Relaxed structures: Fm-3m Al(110) on P4/mbm Mo3B2(100)

5 cells of Al(110) on 3 of Mo3B2(100), with [1-11] along [01-1]; the film is strained by +3.1% and −1.8% in the plane and −0.3% along its normal. The learned potential PET-MAD placed the film on the substrate, for up to three pairs of terminations. DFT then relaxed up to 6 Å on each side of the interface, with the rest of the substrate held and the rest of the film rigid, and the same atoms of each slab alone.

The interface (Al45B24Mo36), relaxed in r2SCAN+rVV10:
105
Lattice="3.1421 6.0104 0 -6.2842 6.0104 0 0 0 38.4" pbc="T T F"
B 0.002 2.411 7.422
B -3.14 8.421 7.422
B 0.002 8.421 7.422
Mo -1.573 3.976 7.73
Mo 1.569 3.976 7.73
Mo -1.573 9.986 7.73
Mo -4.713 7.046 8.423
Mo -1.571 7.046 8.423
Mo 1.571 7.046 8.423
B -3.141 5.343 8.837
B 0.001 5.343 8.837
B -3.141 11.354 8.837
Mo -3.144 3.031 9.576
Mo -0.001 3.031 9.576
Mo -3.144 9.041 9.576
B 0 0.703 10.137
B -3.142 6.713 10.137
B 0 6.713 10.137
Mo -4.712 5.011 10.61
Mo -1.569 5.011 10.61
Mo 1.573 5.011 10.61
Mo -1.571 1.947 11.519
Mo -4.713 7.958 11.519
Mo -1.571 7.958 11.519
B -3.142 3.688 11.867
B 0 3.688 11.867
B -3.142 9.698 11.867
Mo 0 0 12.542
Mo -3.142 6.01 12.542
Mo 0 6.01 12.542
B 0.007 2.328 13.219
B -3.135 8.338 13.22
B 0.004 8.338 13.219
Mo -1.556 4.036 13.583
Mo 1.58 4.034 13.585
Mo -1.559 10.047 13.582
Mo -4.7 7.046 14.52
Mo -1.567 7.045 14.516
Mo 1.576 7.053 14.502
B -3.134 11.347 14.845
B -3.123 5.336 14.864
B 0.011 5.341 14.865
Mo -3.139 3.001 15.546
Mo -3.138 9.004 15.543
Mo 0.025 3.003 15.556
B 0.023 0.69 16.234
B -3.134 6.693 16.284
B 0.003 6.687 16.265
Mo -4.715 4.967 16.547
Mo -1.549 4.979 16.593
Mo 1.58 4.993 16.573
Mo -1.545 1.932 17.441
Mo -1.544 7.928 17.514
Mo -4.692 7.96 17.53
B -3.163 9.726 17.718
B -3.123 3.691 17.761
B 0.023 3.775 17.777
Mo -3.159 5.822 18.585
Mo -6.274 6.023 18.574
Mo 0.039 5.909 18.711
Al -1.707 9.993 19.278
Al 1.82 4.018 19.49
Al -0.275 2.663 19.67
Al 0.348 8.447 19.68
Al -1.889 7.287 20.179
Al -4.585 7.064 20.441
Al 1.972 6.397 20.977
Al -0.523 5.238 21.207
Al -3.178 4.57 21.277
Al -2.728 9.289 21.589
Al -0.926 2.92 22.389
Al -0.301 7.944 22.512
Al -5.322 5.638 22.747
Al 1.497 4.333 22.757
Al -2.796 6.817 22.756
Al 1.891 6.777 24.028
Al -3.049 4.306 24.055
Al -0.604 5.58 24.052
Al -5.008 8 24.083
Al -2.447 9.173 24.189
Al -0.884 3.16 25.489
Al 1.629 4.362 25.489
Al -5.283 5.564 25.489
Al -2.77 6.767 25.489
Al -0.256 7.969 25.489
Al -3.085 4.361 26.924
Al -0.571 5.563 26.924
Al 1.943 6.765 26.924
Al -4.97 7.967 26.924
Al -2.456 9.169 26.924
Al -0.886 3.159 28.282
Al 1.628 4.361 28.282
Al -5.285 5.563 28.282
Al -2.771 6.765 28.282
Al -0.257 7.968 28.282
Al -3.094 4.358 29.752
Al -0.581 5.561 29.752
Al 1.933 6.763 29.752
Al -4.98 7.965 29.752
Al -2.466 9.167 29.752
Al -0.895 3.154 31.049
Al 1.619 4.356 31.049
Al -5.294 5.559 31.049
Al -2.78 6.761 31.049
Al -0.266 7.963 31.049

The strained slab of Fm-3m Al(110) alone (Al45), relaxed in r2SCAN+rVV10:
45
Lattice="3.1421 6.0104 0 -6.2842 6.0104 0 0 0 25.6" pbc="T T F"
Al -0.813 3.134 7.227
Al 1.701 4.336 7.226
Al -5.212 5.538 7.227
Al -2.698 6.74 7.227
Al -0.184 7.942 7.227
Al -3.011 4.337 8.559
Al -0.497 5.539 8.559
Al 2.016 6.741 8.559
Al -4.896 7.943 8.559
Al -2.383 9.145 8.559
Al -0.81 3.135 9.99
Al 1.704 4.337 9.99
Al -5.209 5.54 9.99
Al -2.695 6.742 9.99
Al -0.182 7.944 9.99
Al -3.008 4.338 11.377
Al -0.494 5.54 11.377
Al 2.02 6.742 11.377
Al -4.893 7.945 11.377
Al -2.379 9.147 11.377
Al -0.805 3.138 12.794
Al 1.708 4.34 12.794
Al -5.204 5.542 12.794
Al -2.691 6.744 12.794
Al -0.177 7.946 12.794
Al -3.006 4.338 14.228
Al -0.492 5.541 14.228
Al 2.022 6.743 14.228
Al -4.891 7.945 14.228
Al -2.378 9.147 14.228
Al -0.807 3.137 15.587
Al 1.707 4.339 15.587
Al -5.206 5.541 15.587
Al -2.692 6.743 15.587
Al -0.178 7.945 15.587
Al -3.015 4.336 17.056
Al -0.502 5.538 17.056
Al 2.012 6.74 17.056
Al -4.901 7.942 17.056
Al -2.387 9.144 17.056
Al -0.816 3.132 18.353
Al 1.698 4.334 18.353
Al -5.215 5.536 18.353
Al -2.701 6.738 18.353
Al -0.188 7.94 18.353

The interface (Al45B24Mo36), relaxed in r2SCAN+rVV10:
105
Lattice="3.1421 6.0104 0 -6.2842 6.0104 0 0 0 38.4" pbc="T T F"
Mo -4.713 6.934 7.454
Mo -1.57 6.934 7.454
Mo 1.572 6.934 7.454
B -3.142 5.398 7.801
B 0 5.398 7.801
B -3.142 11.408 7.801
Mo -3.139 3.009 8.21
Mo 0.003 3.009 8.21
Mo -3.139 9.02 8.21
B 0 0.691 9.031
B -3.142 6.701 9.031
B 0 6.701 9.031
Mo -4.713 4.936 9.386
Mo -1.571 4.936 9.386
Mo 1.571 4.936 9.386
Mo -1.572 1.992 10.209
Mo -4.714 8.002 10.209
Mo -1.572 8.002 10.209
B -3.143 3.67 10.616
B -0.001 3.67 10.616
B -3.143 9.68 10.616
Mo -3.142 6.007 11.324
Mo 0 6.007 11.324
Mo -3.142 12.018 11.324
B 0 2.329 11.951
B -3.142 8.339 11.951
B 0 8.339 11.951
Mo -1.571 4.043 12.335
Mo 1.571 4.043 12.335
Mo -1.571 10.054 12.335
Mo -4.712 7.065 13.228
Mo -1.571 7.061 13.229
Mo 1.571 7.061 13.222
B -3.143 5.327 13.647
B 0.001 5.323 13.647
B -3.144 11.334 13.645
Mo -3.145 3.007 14.277
Mo 0.005 3.01 14.288
Mo -3.156 9.016 14.279
B 0.002 0.662 14.973
B -3.149 6.67 14.979
B -0.004 6.678 14.959
Mo -4.708 4.998 15.357
Mo -1.571 4.984 15.373
Mo 1.566 4.997 15.385
Mo -1.568 1.926 16.162
Mo -1.586 7.917 16.189
Mo -4.718 7.957 16.21
B -3.131 3.67 16.566
B 0.005 3.696 16.636
B -3.198 9.695 16.595
Mo -0.002 0.05 17.417
Mo -3.122 6.05 17.401
Mo -0.018 6.043 17.353
B -3.131 8.338 17.849
B -0.047 8.325 17.803
B -0.01 2.348 17.856
Mo -1.595 9.996 18.107
Mo -1.614 3.871 18.234
Mo 1.567 3.964 18.328
Al 1.457 7.302 19.12
Al -4.753 7.43 19.163
Al -0.623 5.595 19.934
Al -2.639 8.722 20.018
Al -3.352 4.35 20.175
Al -2.927 11.411 20.177
Al -1.146 3.042 21.067
Al 1.378 3.959 21.139
Al -3.075 6.589 21.422
Al -0.466 7.791 21.417
Al 1.778 6.449 22.34
Al -5.292 7.681 22.475
Al -0.761 5.343 22.662
Al -2.728 9.032 22.692
Al -3.316 4.173 22.759
Al -1.113 2.889 23.991
Al 1.384 4.143 24.004
Al -5.545 5.398 24.034
Al -3.025 6.596 24.1
Al -0.476 7.718 24.098
Al -3.321 4.149 25.465
Al -0.807 5.351 25.465
Al 1.706 6.553 25.465
Al -5.207 7.755 25.465
Al -2.693 8.957 25.465
Al -1.123 2.946 26.899
Al 1.391 4.148 26.899
Al -5.522 5.35 26.899
Al -3.008 6.552 26.899
Al -0.494 7.754 26.899
Al -3.323 4.148 28.258
Al -0.809 5.35 28.258
Al 1.705 6.552 28.258
Al -5.208 7.754 28.258
Al -2.694 8.956 28.258
Al -1.132 2.943 29.728
Al 1.381 4.145 29.728
Al -5.531 5.347 29.728
Al -3.018 6.549 29.728
Al -0.504 7.751 29.728
Al -3.332 4.143 31.024
Al -0.818 5.345 31.024
Al 1.696 6.547 31.024
Al -5.217 7.749 31.024
Al -2.703 8.951 31.024

The interface (Al45B24Mo36), relaxed in r2SCAN+rVV10:
105
Lattice="3.1421 6.0104 0 -6.2842 6.0104 0 0 0 38.4" pbc="T T F"
Mo -0.004 0.13 7.38
Mo -3.146 6.141 7.38
Mo -0.004 6.141 7.38
B -0.004 2.267 8.074
B -3.146 8.277 8.074
B -0.004 8.277 8.074
Mo -1.569 4.006 8.401
Mo 1.573 4.006 8.401
Mo -1.569 10.017 8.401
Mo -4.714 6.992 9.23
Mo -1.572 6.992 9.23
Mo 1.57 6.992 9.23
B -3.144 5.27 9.574
B -0.001 5.27 9.574
B -3.144 11.28 9.574
Mo -0.002 2.999 10.302
Mo -3.144 9.009 10.302
Mo -0.002 9.009 10.302
B 0 0.673 10.996
B -3.142 6.684 10.996
B 0 6.684 10.996
Mo -4.714 4.98 11.336
Mo -1.571 4.98 11.336
Mo 1.571 4.98 11.336
Mo -1.571 1.969 12.264
Mo -4.713 7.979 12.264
Mo -1.571 7.979 12.264
B -3.142 3.682 12.621
B 0 3.682 12.621
B -3.142 9.692 12.621
Mo 0 0 13.297
Mo -3.142 6.01 13.297
Mo 0 6.01 13.297
B 0.002 2.336 13.97
B -3.141 8.352 13.979
B 0.003 8.35 13.978
Mo -1.568 4.058 14.332
Mo 1.568 4.057 14.326
Mo -1.576 10.07 14.339
Mo -1.565 7.058 15.247
Mo -4.703 7.065 15.257
Mo 1.575 7.055 15.25
B -3.124 5.343 15.63
B -0.001 5.341 15.642
B -3.14 11.358 15.639
Mo -3.118 2.992 16.308
Mo 0.003 2.978 16.296
Mo -3.163 9.026 16.327
B 0.02 0.677 16.997
B -3.149 6.675 16.966
B -0.005 6.672 16.979
Mo -4.69 4.978 17.301
Mo -1.571 4.972 17.327
Mo 1.573 4.992 17.318
Mo -1.613 7.982 18.137
Mo -1.582 1.889 18.227
Mo -4.691 7.964 18.271
B 0.009 3.619 18.403
B -3.17 3.689 18.523
B -3.119 9.767 18.564
Al -6.059 5.931 19.338
Al -3.09 6.039 19.352
Al -1.411 3.879 19.942
Al 1.337 4.357 19.932
Al -0.234 8.107 20.223
Al -2.762 8.785 20.529
Al -5.224 7.936 21.145
Al 1.727 6.827 21.255
Al -3.549 4.476 21.499
Al -0.859 5.785 21.52
Al 1.392 4.39 22.643
Al -5.63 5.633 22.623
Al -3.102 6.963 22.641
Al -1.134 3.248 22.672
Al -0.565 8.119 22.839
Al 1.052 2.054 24.113
Al 1.669 6.867 24.109
Al -2.726 9.313 24.111
Al -3.341 4.511 24.174
Al -0.816 5.634 24.182
Al -1.141 3.272 25.532
Al 1.373 4.475 25.532
Al -5.54 5.677 25.532
Al -3.026 6.879 25.532
Al -0.512 8.081 25.532
Al 1.058 2.069 26.966
Al -3.341 4.473 26.966
Al -0.828 5.675 26.966
Al 1.686 6.877 26.966
Al -2.713 9.282 26.966
Al -1.142 3.271 28.325
Al 1.372 4.473 28.325
Al -5.541 5.675 28.325
Al -3.027 6.878 28.325
Al -0.514 8.08 28.325
Al 1.048 2.066 29.795
Al -3.351 4.471 29.795
Al -0.837 5.673 29.795
Al 1.677 6.875 29.795
Al -2.722 9.279 29.795
Al -1.151 3.267 31.091
Al 1.362 4.469 31.091
Al -5.55 5.671 31.091
Al -3.037 6.873 31.091
Al -0.523 8.075 31.091
